Relaxed crystal structures

Fe5B2 (Cmmm), relaxed in revTPSS:
{"group": "Cmmm", "cell": {"a": 2.879, "b": 16.077, "c": 2.814}, "sites": [["Fe", "2a", 0, 0, 0], ["Fe", "4i", 0, 0.1786, 0], ["Fe", "4j", 0, 0.4153, 0.5], ["B", "4j", 0, 0.2814, 0.5]]}

V3Mn4Al (Pmmm), no spin, relaxed in r2SCAN:
{"group": "Pmmm", "cell": {"a": 2.865, "b": 4.062, "c": 8.037}, "sites": [["V", "1a", 0, 0, 0], ["V", "2r", 0, 0.5, 0.2558], ["Mn", "1f", 0.5, 0.5, 0], ["Mn", "1h", 0.5, 0.5, 0.5], ["Mn", "2s", 0.5, 0, 0.2408], ["Al", "1c", 0, 0, 0.5]]}
